Relaxed point defects in SnO (Pmn21)

Each is one defect in a periodic cell, named by the atoms that it adds and removes. Nearby atoms may have rearranged, and its site needn't be the most stable one. Unless it was free, the lattice is the bulk crystal's, which may come from another functional.

One interstitial O atom (O25Sn24, charge -2), loosely relaxed in r2SCAN+rVV10:
49
Lattice="0 5.7569 -8.0022 0 5.7569 8.0022 9.9098 0 0" pbc="T T T"
Sn 1.692 4.397 -6.082
Sn 4.948 4.383 -6.081
Sn 8.258 4.531 -5.905
O 1.955 6.409 -5.731
O 4.74 6.389 -5.662
O 8.233 6.558 -5.293
Sn 3.316 7.191 -4.321
Sn 6.616 7.397 -4.123
Sn 9.884 7.396 -4.146
O 3.3 5.331 -3.236
O 0.002 5.443 -3.221
O 6.604 5.445 -3.208
O 8.272 8.178 -3.115
Sn 1.632 4.6 -2.134
Sn 4.971 4.601 -2.131
Sn 8.26 4.611 -2.149
Sn 8.258 9.909 -1.806
Sn 1.631 10.087 -1.8
Sn 4.983 10.081 -1.813
O 1.636 6.411 -1.059
O 4.956 6.415 -1.059
O 8.245 6.3 -0.9
Sn 6.621 1.314 0.02
Sn 9.894 1.323 0.036
Sn 3.295 7.095 0.079
Sn 6.591 7.092 0.135
Sn 9.907 7.094 0.126
Sn 3.305 1.202 0.211
O 3.329 10.577 0.536
O 6.642 10.844 0.848
O 3.303 5.188 0.946
O 9.887 10.862 0.881
O 0.036 5.172 0.989
O 6.557 5.17 1.002
Sn 8.254 4.409 2.039
Sn 1.674 4.398 2.074
Sn 4.92 4.388 2.077
O 8.26 6.273 3.033
O 4.934 6.248 3.097
O 1.663 6.259 3.091
Sn 6.615 6.914 4.24
Sn 9.893 6.916 4.245
Sn 3.301 6.955 4.257
O 6.641 4.948 4.986
O 9.889 4.952 5.004
O 3.299 4.992 5.063
O 1.61 6.311 6.926
O 5.005 6.305 6.898
O 8.265 6.435 6.861

One interstitial O atom (O25Sn24), loosely relaxed in r2SCAN+rVV10:
49
Lattice="0 5.7569 -8.0022 0 5.7569 8.0022 9.9098 0 0" pbc="T T T"
O 6.622 5.158 -7.127
O 9.904 5.158 -7.131
Sn 4.962 4.448 -6.007
Sn 1.653 4.458 -6.002
Sn 8.266 4.468 -5.973
O 1.669 6.387 -5.16
O 4.934 6.373 -5.155
O 8.264 6.375 -5.051
Sn 0.027 7.102 -3.954
Sn 3.303 7.08 -3.986
Sn 6.582 7.088 -3.961
O 0.019 5.105 -3.113
O 3.299 5.147 -3.113
O 6.589 5.102 -3.112
Sn 1.66 4.388 -1.983
Sn 4.942 4.387 -1.988
Sn 8.26 4.382 -2.022
O 8.263 6.287 -1.07
O 1.658 6.279 -1.022
O 4.948 6.277 -1.028
Sn 6.677 1.295 -0.075
Sn 9.857 1.295 -0.079
Sn 3.316 1.341 0.03
Sn 0.013 7.101 -0.026
Sn 6.596 7.109 -0.043
Sn 3.305 7.03 0.103
O 3.307 10.891 0.836
O 9.901 5.147 1.021
O 6.621 5.162 1.01
O 3.302 5.142 1.052
Sn 8.254 4.809 2.095
Sn 1.668 4.489 2.243
Sn 4.944 4.485 2.218
O 1.656 6.516 2.895
O 4.951 6.506 2.893
O 8.259 6.606 2.998
O 8.283 3.434 3.421
Sn 3.306 7.168 4.068
Sn 0.065 7.215 4.155
Sn 6.541 7.205 4.152
O 0.102 5.206 4.774
O 3.308 5.162 4.816
O 6.517 5.192 4.77
Sn 8.268 4.251 5.613
Sn 1.659 4.449 6.004
Sn 4.957 4.446 6.001
O 8.264 6.292 6.717
O 1.671 6.391 6.848
O 4.96 6.388 6.847

One interstitial O atom (O25Sn24, charge +2), loosely relaxed in r2SCAN+rVV10:
49
Lattice="0 5.7569 -8.0022 0 5.7569 8.0022 9.9098 0 0" pbc="T T T"
O 9.839 5.639 -7.266
O 3.309 5.283 -7.066
O 6.519 5.191 -7.006
Sn 1.568 4.62 -6.12
Sn 8.302 4.588 -6.096
Sn 4.898 4.428 -5.9
O 1.698 6.364 -4.98
O 5.022 6.299 -4.912
O 8.297 6.339 -4.933
Sn 0.073 7.07 -3.869
Sn 3.368 7.045 -3.804
Sn 6.651 7.013 -3.807
O 0.127 5.03 -3.012
O 3.415 5.1 -2.969
O 6.746 4.921 -2.928
Sn 8.433 4.543 -1.939
Sn 1.806 4.404 -1.799
Sn 5.004 4.357 -1.764
O 1.775 0.842 -1.154
O 1.73 6.405 -1.072
O 8.35 6.321 -1.028
O 5.055 6.353 -1.043
Sn 9.71 1.109 -0.874
O 8.999 2.998 -0.844
Sn 0.108 7.119 0.076
Sn 3.396 7.118 0.07
Sn 6.665 7.053 0.145
Sn 6.481 1.38 0.168
Sn 3.293 1.503 0.161
O 6.691 5.067 0.887
O 0.087 5.185 0.929
O 3.359 5.17 0.933
Sn 8.338 4.411 2.033
Sn 1.722 4.455 2.065
Sn 5.01 4.452 2.131
O 5 6.476 2.802
O 1.656 6.417 2.908
O 8.283 6.367 2.883
Sn 9.905 7.345 3.768
Sn 6.616 7.122 4.023
Sn 3.349 7.201 3.976
O 6.465 5.136 4.758
O 3.338 5.257 4.846
O 9.841 5.655 5.284
Sn 8.09 4.357 5.836
Sn 1.717 4.562 5.965
Sn 4.905 4.576 6.114
O 7.83 6.236 6.837
O 4.869 6.517 6.939

One interstitial O atom (O25Sn24, charge -1, atomic moments summing to 0.8 μB), loosely relaxed in r2SCAN+rVV10:
49
Lattice="0 5.7569 -8.0022 0 5.7569 8.0022 9.9098 0 0" pbc="T T T"
O 0.018 5.152 -7.108
Sn 1.738 4.449 -6.052
Sn 5.006 4.382 -6.039
Sn 8.288 4.497 -5.972
O 2.017 6.448 -5.659
O 4.915 6.367 -5.314
O 8.217 6.522 -5.279
Sn 3.261 7.181 -4.188
Sn 6.566 7.233 -4.212
Sn 9.815 7.376 -4.071
O 3.239 5.296 -3.175
O 6.574 5.437 -3.151
O 9.85 5.422 -3.173
O 8.085 8.173 -3.176
Sn 1.576 4.579 -2.073
Sn 4.923 4.575 -2.079
Sn 8.222 4.574 -2.082
Sn 8.268 9.958 -1.856
Sn 4.968 10.101 -1.858
Sn 1.639 10.1 -1.846
O 4.928 6.419 -1.065
O 1.631 6.411 -1.033
O 8.253 6.313 -0.908
Sn 6.626 1.329 -0.044
Sn 9.907 1.348 0.023
Sn 3.307 1.236 0.122
Sn 3.289 7.087 0.111
Sn 6.581 7.099 0.106
Sn 9.908 7.095 0.156
O 3.428 10.671 0.628
O 6.637 10.876 0.832
O 3.323 5.14 0.942
O 0.048 5.144 0.974
O 6.549 5.162 0.96
Sn 8.253 4.387 1.999
Sn 1.68 4.377 2.08
Sn 4.95 4.372 2.069
O 1.671 6.277 3.016
O 8.259 6.263 2.973
O 4.952 6.24 3.052
Sn 6.629 6.927 4.185
Sn 9.898 6.93 4.164
Sn 3.309 6.98 4.187
O 3.289 5.024 5.009
O 6.65 4.97 4.979
O 9.909 4.967 4.954
O 5.003 6.335 6.832
O 1.643 6.326 6.928
O 8.288 6.419 6.856

One interstitial O atom (O25Sn24, charge +1, atomic moments summing to 0.8 μB), loosely relaxed in r2SCAN+rVV10:
49
Lattice="0 5.7569 -8.0022 0 5.7569 8.0022 9.9098 0 0" pbc="T T T"
O 9.877 5.503 -7.253
O 3.301 5.245 -7.023
O 6.529 5.209 -6.984
Sn 1.569 4.596 -6.06
Sn 8.287 4.57 -6.06
Sn 4.907 4.48 -5.834
O 1.635 6.409 -5.001
O 4.959 6.446 -5.043
O 8.293 6.391 -5.001
Sn 3.314 7.097 -3.854
Sn 6.617 7.081 -3.88
Sn 0.015 7.011 -3.804
O 3.393 5.127 -3.121
O 6.609 5.092 -3.128
O 0.057 4.976 -3.046
Sn 8.3 4.274 -2.044
Sn 1.775 4.317 -1.904
Sn 4.99 4.383 -1.936
O 8.297 6.117 -1.084
O 1.702 6.298 -1.122
O 4.996 6.323 -1.067
O 4.905 0.759 -1.005
Sn 9.803 1.09 -0.783
O 9.515 3.035 -0.754
Sn 0.029 7.056 -0.078
Sn 6.674 7.001 0.029
Sn 3.336 7.077 0.028
Sn 6.517 1.408 0.193
Sn 3.312 1.471 0.209
O 6.651 5.118 0.982
O 3.328 5.19 0.977
O 0.069 5.277 1.028
Sn 8.334 4.448 2.059
Sn 1.698 4.494 2.104
Sn 4.981 4.494 2.165
O 8.28 6.395 2.947
O 4.979 6.509 2.855
O 1.677 6.436 2.983
Sn 0.008 7.384 3.791
Sn 6.615 7.162 4.031
Sn 3.351 7.207 4.051
O 6.485 5.2 4.808
O 3.385 5.251 4.878
O 9.874 5.69 5.337
Sn 8.119 4.413 5.859
Sn 1.751 4.531 5.965
Sn 4.944 4.583 6.145
O 7.896 6.284 6.898
O 1.857 6.491 6.9

One Sn vacancy (O24Sn23, charge -2), loosely relaxed in r2SCAN+rVV10:
47
Lattice="0 5.7569 -8.0022 0 5.7569 8.0022 9.9098 0 0" pbc="T T T"
Sn 1.64 4.437 -6.126
Sn 8.301 4.445 -6.134
O 4.964 6.311 -5.196
O 8.262 6.347 -5.154
O 1.665 6.339 -5.149
Sn 0.009 7.079 -4.057
Sn 3.32 7.05 -4.055
Sn 6.605 7.05 -4.056
O 0.004 5.189 -3.098
O 3.325 5.179 -3.064
O 6.602 5.177 -3.071
Sn 1.648 4.448 -1.967
Sn 4.964 4.434 -1.952
Sn 8.272 4.443 -1.97
O 1.646 6.348 -1.032
O 4.956 6.318 -0.981
O 8.263 6.34 -1.031
Sn 3.217 1.388 -0.179
Sn 6.702 1.385 -0.195
Sn 3.293 7.056 0.126
Sn 6.617 7.053 0.126
Sn 9.908 7.056 0.121
O 3.261 10.956 0.694
O 6.671 10.957 0.684
O 0.02 10.791 0.769
O 9.907 5.144 1.022
O 3.26 5.157 1.03
O 6.643 5.153 1.033
Sn 4.97 10.214 1.782
Sn 1.64 4.471 2.215
Sn 4.949 4.462 2.183
Sn 8.263 4.471 2.216
O 4.946 6.411 2.913
O 1.606 6.392 3.08
O 8.283 6.394 3.071
Sn 3.287 7.049 4.202
Sn 6.598 7.049 4.191
Sn 9.893 7.09 4.353
O 3.381 4.95 4.71
O 6.516 4.952 4.706
O 9.906 5.044 4.918
Sn 4.948 4.38 5.996
Sn 1.686 4.479 6.076
Sn 8.206 4.466 6.057
O 1.939 6.501 6.347
O 7.988 6.488 6.346
O 4.954 6.405 6.728

One Sn vacancy (O24Sn23), loosely relaxed in r2SCAN+rVV10:
47
Lattice="0 5.7569 -8.0022 0 5.7569 8.0022 9.9098 0 0" pbc="T T T"
Sn 4.849 4.405 -5.896
O 1.537 6.233 -5.434
O 8.177 6.386 -5.408
O 4.881 6.379 -5.136
Sn 9.857 7.043 -4.278
Sn 3.127 7.074 -4.162
Sn 6.586 7.055 -4.073
O 6.564 5.114 -3.231
O 3.225 5.197 -3.199
O 9.819 5.2 -3.238
Sn 8.222 4.395 -2.105
Sn 1.56 4.485 -2.066
Sn 4.88 4.463 -2.071
O 8.187 6.289 -1.153
O 4.923 6.383 -1.187
O 1.607 6.423 -1.134
O 5.029 0.857 -1.021
O 1.923 1.51 -0.932
O 0.947 9.945 -0.282
Sn 9.835 7.033 -0.004
Sn 3.282 7.09 -0.022
Sn 6.574 7.061 -0.034
Sn 6.821 1.309 0.096
Sn 3.517 1.589 0.335
O 3.397 10.961 0.713
O 9.885 5.087 0.895
O 3.304 5.193 0.912
O 6.536 5.164 0.91
O 6.354 10.833 0.898
Sn 8.329 10.366 1.419
Sn 1.733 10.013 1.681
Sn 1.649 4.438 2.034
Sn 8.209 4.417 2.004
Sn 4.923 4.411 2.069
O 8.214 6.327 2.918
O 1.64 6.358 2.927
O 4.92 6.276 3.085
Sn 9.86 7.293 3.806
Sn 3.279 7.148 4.069
Sn 6.591 7.097 4.091
O 9.884 5.57 5.129
O 3.142 5.285 5.229
O 6.678 5.328 5.201
Sn 8.352 4.335 6.002
Sn 4.927 4.62 6.341
Sn 1.519 5.488 6.413
O 8.43 5.741 7.606

One Sn vacancy (O24Sn23, charge -1, atomic moments summing to 0.8 μB), loosely relaxed in r2SCAN+rVV10:
47
Lattice="0 5.7569 -8.0022 0 5.7569 8.0022 9.9098 0 0" pbc="T T T"
Sn 8.278 4.415 -6.139
O 1.653 6.305 -5.168
O 4.955 6.318 -5.24
O 8.242 6.321 -5.172
Sn 3.316 7.075 -4.098
Sn 6.584 7.082 -4.084
Sn 9.904 7.095 -4.136
O 3.33 5.219 -3.084
O 6.577 5.22 -3.083
O 9.903 5.254 -3.102
Sn 1.648 4.449 -2.037
Sn 4.955 4.441 -1.955
Sn 8.251 4.453 -2.02
O 1.642 6.298 -1.014
O 4.95 6.304 -0.96
O 8.256 6.309 -1.018
Sn 3.206 1.38 -0.182
Sn 6.734 1.378 -0.171
Sn 9.903 7.036 0.101
Sn 3.286 7.056 0.124
Sn 6.614 7.057 0.132
O 3.236 10.946 0.686
O 6.678 10.935 0.677
O 9.904 10.776 0.764
O 3.26 5.176 1.061
O 6.651 5.171 1.055
O 9.903 5.16 1.061
Sn 1.627 10.169 1.847
Sn 4.958 10.205 1.778
Sn 1.646 4.485 2.223
Sn 4.954 4.473 2.197
Sn 8.255 4.498 2.246
O 4.961 6.43 2.919
O 1.611 6.391 3.12
O 8.29 6.409 3.126
Sn 3.304 7.027 4.207
Sn 6.596 7.036 4.226
Sn 9.906 7.076 4.405
O 3.414 4.93 4.701
O 6.523 4.946 4.737
O 0.01 5.028 4.938
Sn 4.963 4.389 6.027
Sn 1.72 4.455 6.044
Sn 8.223 4.463 6.078
O 1.964 6.491 6.311
O 8.017 6.498 6.349
O 4.964 6.429 6.76

One Sn vacancy (O24Sn23, charge +2), loosely relaxed in r2SCAN+rVV10:
47
Lattice="0 5.7569 -8.0022 0 5.7569 8.0022 9.9098 0 0" pbc="T T T"
O 6.481 5.328 -7.3
Sn 5.289 4.398 -5.904
O 8.482 6.429 -5.536
O 2.074 6.358 -5.392
O 4.822 6.534 -5.373
Sn 0.217 7.101 -4.427
Sn 6.796 7.168 -4.428
O 6.587 5.19 -3.675
Sn 3.411 7.017 -3.734
O 0.164 5.161 -3.563
O 3.399 4.966 -3.319
Sn 8.31 4.311 -2.696
Sn 1.653 4.214 -2.344
Sn 5.106 4.294 -2.296
O 8.188 6.008 -1.416
O 4.942 6.197 -1.365
O 1.683 6.085 -1.341
Sn 4.433 10.607 -1.233
O 4.641 1.159 -0.595
Sn 6.816 1.433 -0.382
Sn 9.858 6.907 -0.418
Sn 6.612 6.982 -0.342
Sn 3.268 6.954 -0.223
O 1.743 1.87 0.046
O 0.823 10.405 0.416
O 3.248 5.165 0.833
O 3.546 10.735 0.81
O 9.811 5.215 0.878
Sn 3.431 1.328 1.019
O 6.452 5.31 0.996
Sn 8.502 10.394 1.219
Sn 8.141 4.222 1.759
Sn 1.555 4.267 1.806
Sn 4.828 4.252 1.802
Sn 1.977 9.896 1.999
O 1.565 5.92 3.071
O 8.102 5.683 3.341
O 4.734 5.524 3.443
Sn 9.761 7.129 3.415
Sn 6.361 6.957 3.785
Sn 3.088 6.727 4.239
O 9.817 6.295 5.305
Sn 8.269 4.815 5.598
O 6.665 6.174 5.705
O 2.577 5.552 5.941
Sn 0.901 6.121 7.057
O 8.733 5.907 7.533

One Sn vacancy (O24Sn23, charge +3, atomic moments summing to 0.8 μB), loosely relaxed in r2SCAN+rVV10:
47
Lattice="0 5.7569 -8.0022 0 5.7569 8.0022 9.9098 0 0" pbc="T T T"
O 3.445 4.917 -6.667
O 6.469 5.279 -6.706
Sn 1.743 4.329 -5.665
Sn 5.091 4.475 -5.474
O 8.473 6.429 -5.361
O 1.78 6.395 -5.125
O 4.924 6.55 -4.998
Sn 6.773 7.181 -4.227
Sn 0.091 7.143 -4.125
Sn 3.325 7.187 -3.821
O 6.634 5.265 -3.326
O 0.087 5.202 -3.214
O 3.355 5.16 -3.18
Sn 8.281 4.455 -2.244
Sn 1.693 4.431 -2.032
Sn 5.032 4.52 -2.022
O 1.705 6.411 -1.276
O 8.232 6.374 -1.301
O 4.941 6.499 -1.288
O 4.797 0.592 -0.748
Sn 9.907 7.133 -0.257
Sn 6.616 7.224 -0.221
Sn 3.297 7.18 -0.097
Sn 6.599 1.264 0.051
Sn 3.133 1.1 0.519
O 0.732 10.705 0.553
O 3.278 5.235 0.749
O 9.887 5.235 0.695
O 6.534 5.33 0.747
Sn 8.498 10.514 1.321
Sn 8.203 4.498 1.746
Sn 1.606 4.468 1.829
Sn 4.92 4.482 1.829
O 1.569 6.337 2.815
O 8.193 6.325 2.813
O 4.858 6.311 2.895
Sn 3.193 7.183 3.834
Sn 6.547 7.207 3.794
Sn 9.826 7.154 3.885
O 9.814 5.384 5.006
O 3.118 5.536 5.116
O 6.527 5.568 5.107
Sn 8.138 4.428 5.836
Sn 1.524 4.387 5.876
Sn 4.825 4.672 6.05
O 8.156 5.72 7.473
O 1.49 5.78 7.549

One interstitial Sn atom (O24Sn25, charge +2), loosely relaxed in r2SCAN+rVV10:
49
Lattice="0 5.7569 -8.0022 0 5.7569 8.0022 9.9098 0 0" pbc="T T T"
O 1.659 6.304 -5.256
O 4.958 6.341 -5.262
O 8.251 6.301 -5.265
Sn 9.908 6.959 -4.197
Sn 6.587 7.012 -4.056
Sn 3.328 7.005 -4.049
O 3.328 5.049 -3.242
O 6.583 5.064 -3.227
O 9.903 5.061 -3.232
Sn 1.666 4.34 -2.085
Sn 4.954 4.343 -2.063
Sn 8.239 4.337 -2.075
Sn 1.772 10.166 -1.854
Sn 8.135 10.168 -1.864
Sn 9.896 7.513 -1.275
O 1.688 6.239 -1.215
O 8.211 6.231 -1.186
O 4.939 6.221 -1.053
Sn 3.296 1.376 -0.023
Sn 6.611 1.373 -0.015
Sn 3.253 6.939 0.015
Sn 6.625 6.94 0.021
Sn 0.002 1.27 0.209
O 3.27 10.887 0.732
O 6.644 10.879 0.727
O 0.006 10.75 0.804
O 3.228 5.088 1.037
O 6.654 5.081 1.026
O 0.01 5.035 1.19
Sn 0.016 7.077 1.673
Sn 1.706 10.101 1.943
Sn 8.212 10.101 1.936
Sn 4.956 10.166 1.855
Sn 4.944 4.424 2.122
Sn 1.687 4.278 2.241
Sn 8.215 4.297 2.225
O 4.954 6.409 2.879
O 8.411 6.355 3.015
O 1.49 6.344 3.059
Sn 3.305 7.135 4.001
Sn 6.626 7.148 3.973
Sn 0.024 6.988 4.835
O 3.29 5.196 4.858
O 6.633 5.226 4.851
O 0 4.926 5.083
Sn 4.969 4.479 5.97
O 1.554 6.441 6.803
O 4.954 6.43 6.842
O 8.353 6.43 6.834

One interstitial Sn atom (O24Sn25, charge +4), loosely relaxed in r2SCAN+rVV10:
49
Lattice="0 5.7569 -8.0022 0 5.7569 8.0022 9.9098 0 0" pbc="T T T"
Sn 4.992 4.481 -6.066
Sn 1.667 4.66 -6.112
Sn 8.243 4.484 -6.038
O 4.949 6.395 -5.183
O 8.278 6.411 -5.174
O 1.654 6.533 -5.23
Sn 6.606 7.14 -4.058
Sn 3.326 7.132 -4.001
Sn 9.9 7.137 -3.988
Sn 1.653 3.853 -3.307
O 0.056 5.143 -3.189
O 3.258 5.135 -3.208
O 6.609 5.267 -3.024
Sn 4.925 4.498 -1.97
Sn 8.287 4.504 -1.97
Sn 1.669 10.216 -1.778
O 4.865 6.354 -0.969
O 8.338 6.357 -0.966
O 1.64 6.457 -0.865
Sn 1.639 4.437 -0.393
Sn 6.622 1.373 -0.129
Sn 3.335 1.396 -0.049
Sn 9.886 1.385 -0.025
Sn 6.601 7.108 0.043
Sn 3.322 7.194 0.206
Sn 9.879 7.198 0.229
O 0.035 10.913 0.76
O 3.284 10.927 0.75
O 6.625 10.949 0.75
O 0.203 5.09 1.028
O 3.09 5.082 1.007
O 6.612 5.235 1.057
Sn 4.932 4.423 2.069
Sn 8.267 4.442 2.107
Sn 1.636 4.47 2.796
O 4.844 6.407 2.932
O 8.376 6.44 2.964
O 1.638 6.546 3.086
Sn 6.596 7.102 4.013
Sn 3.344 7.074 4.181
Sn 9.87 7.061 4.254
O 6.615 5.129 4.815
O 0.097 5.078 4.858
O 3.226 5.113 4.86
Sn 4.975 4.414 5.987
Sn 8.249 4.4 5.989
O 4.911 6.434 6.732
O 8.34 6.433 6.697
O 1.65 6.517 6.769

One interstitial Sn atom (O24Sn25), loosely relaxed in r2SCAN+rVV10:
49
Lattice="0 5.7569 -8.0022 0 5.7569 8.0022 9.9098 0 0" pbc="T T T"
Sn 8.257 4.372 -6.064
Sn 4.933 4.349 -5.969
Sn 1.634 4.377 -6.035
O 1.719 6.253 -5.153
O 8.162 6.281 -5.245
O 4.929 6.271 -5.074
Sn 9.903 7.537 -5.037
Sn 6.624 6.974 -3.954
Sn 3.274 6.944 -3.895
O 3.279 5.046 -2.981
O 6.638 5.078 -3.036
O 0.009 5.191 -2.71
Sn 0.029 7.317 -2.029
Sn 8.177 10.061 -1.996
Sn 4.98 4.393 -1.873
Sn 1.745 10.139 -1.869
Sn 8.229 4.355 -1.762
Sn 1.672 4.315 -1.747
O 4.971 6.349 -1.04
O 1.667 6.272 -0.891
O 8.274 6.336 -0.947
Sn 9.859 1.349 -0.132
Sn 6.592 1.236 0.026
Sn 3.323 1.279 0.068
Sn 3.335 7.059 0.118
Sn 6.614 7.104 0.096
O 3.32 10.801 0.82
O 6.548 10.776 0.824
O 9.906 10.867 0.768
O 3.329 5.135 1.006
O 6.614 5.189 1.003
Sn 0.08 7.027 1.025
O 0.026 4.938 1.131
Sn 4.979 4.448 2.162
Sn 8.173 4.368 2.202
Sn 1.777 4.343 2.256
O 1.549 6.405 2.908
O 8.392 6.397 2.915
O 4.955 6.453 2.913
Sn 3.302 7.118 4.066
Sn 6.633 7.107 4.053
Sn 0.009 6.996 4.355
O 6.598 5.11 4.734
O 3.297 5.14 4.818
O 0.029 4.978 4.966
Sn 4.964 4.415 5.967
O 8.175 6.251 6.789
O 4.941 6.362 6.826
O 1.692 6.385 6.851

One interstitial Sn atom (O24Sn25, charge +1, atomic moments summing to 0.6 μB), loosely relaxed in r2SCAN+rVV10:
49
Lattice="0 5.7569 -8.0022 0 5.7569 8.0022 9.9098 0 0" pbc="T T T"
Sn 1.65 4.36 -6.049
Sn 4.944 4.354 -6.001
O 1.71 6.244 -5.174
O 8.177 6.254 -5.219
O 4.935 6.257 -5.049
Sn 9.9 7.51 -5.046
Sn 3.262 6.941 -3.916
Sn 6.63 6.954 -3.949
O 3.27 5.061 -2.962
O 6.64 5.076 -2.993
O 0.016 5.151 -2.723
Sn 0.03 7.214 -2.073
Sn 4.967 4.399 -1.853
Sn 1.733 10.13 -1.897
Sn 8.229 4.338 -1.759
Sn 1.687 4.307 -1.738
O 4.963 6.36 -1.038
O 1.612 6.285 -0.879
O 8.319 6.327 -0.929
Sn 9.882 1.288 -0.097
Sn 3.325 1.279 0.043
Sn 6.583 1.267 0.02
Sn 3.321 7.08 0.098
Sn 6.622 7.111 0.07
O 3.323 10.807 0.803
O 6.562 10.802 0.801
O 9.903 10.833 0.775
O 3.314 5.163 1.006
O 6.628 5.207 0.997
Sn 0.054 7.007 1.069
O 0.018 4.926 1.158
Sn 8.242 10.109 1.939
Sn 4.979 4.462 2.131
Sn 1.774 4.359 2.25
Sn 8.162 4.375 2.218
O 1.526 6.42 2.901
O 4.958 6.447 2.932
O 8.409 6.415 2.911
Sn 3.295 7.141 4.062
Sn 6.636 7.135 4.051
Sn 0.01 7.009 4.381
O 6.635 5.137 4.769
O 3.275 5.151 4.812
O 0.019 4.982 4.954
Sn 4.961 4.421 5.943
Sn 8.189 4.342 6.036
O 8.22 6.309 6.803
O 1.666 6.368 6.837
O 4.946 6.369 6.805

One interstitial Sn atom (O24Sn25, charge +3, atomic moments summing to 0.8 μB), loosely relaxed in r2SCAN+rVV10:
49
Lattice="0 5.7569 -8.0022 0 5.7569 8.0022 9.9098 0 0" pbc="T T T"
Sn 1.66 4.608 -6.142
Sn 4.988 4.486 -6.031
Sn 8.243 4.486 -6.02
O 4.962 6.43 -5.199
O 8.258 6.432 -5.191
O 1.651 6.496 -5.226
Sn 3.321 7.156 -4.03
Sn 6.605 7.154 -4.047
Sn 9.896 7.158 -4.021
Sn 1.65 3.917 -3.282
O 0.013 5.208 -3.179
O 3.297 5.198 -3.205
O 6.609 5.279 -3.021
Sn 4.923 4.523 -1.965
Sn 8.289 4.531 -1.952
Sn 1.66 10.223 -1.787
O 4.87 6.387 -0.969
O 8.335 6.397 -0.96
O 1.651 6.46 -0.84
Sn 1.656 4.424 -0.355
Sn 6.614 1.348 -0.106
Sn 3.342 1.393 -0.041
Sn 9.88 1.388 -0.032
Sn 6.598 7.098 0.084
Sn 3.331 7.211 0.225
Sn 9.883 7.207 0.24
O 0.013 10.929 0.764
O 3.303 10.934 0.763
O 6.62 10.924 0.77
O 0.191 5.113 1.033
O 3.115 5.118 1.029
O 6.606 5.159 0.97
Sn 4.94 4.393 2.046
Sn 8.266 4.392 2.048
Sn 1.643 4.486 2.812
O 4.89 6.352 2.898
O 8.331 6.355 2.895
O 1.649 6.554 3.086
Sn 6.609 7.064 3.988
Sn 3.387 7.085 4.172
Sn 9.825 7.082 4.192
O 0.092 5.083 4.845
O 3.225 5.093 4.849
O 6.615 5.108 4.837
Sn 4.965 4.4 5.994
Sn 8.259 4.397 5.998
O 8.312 6.403 6.748
O 4.923 6.4 6.76
O 1.655 6.503 6.802
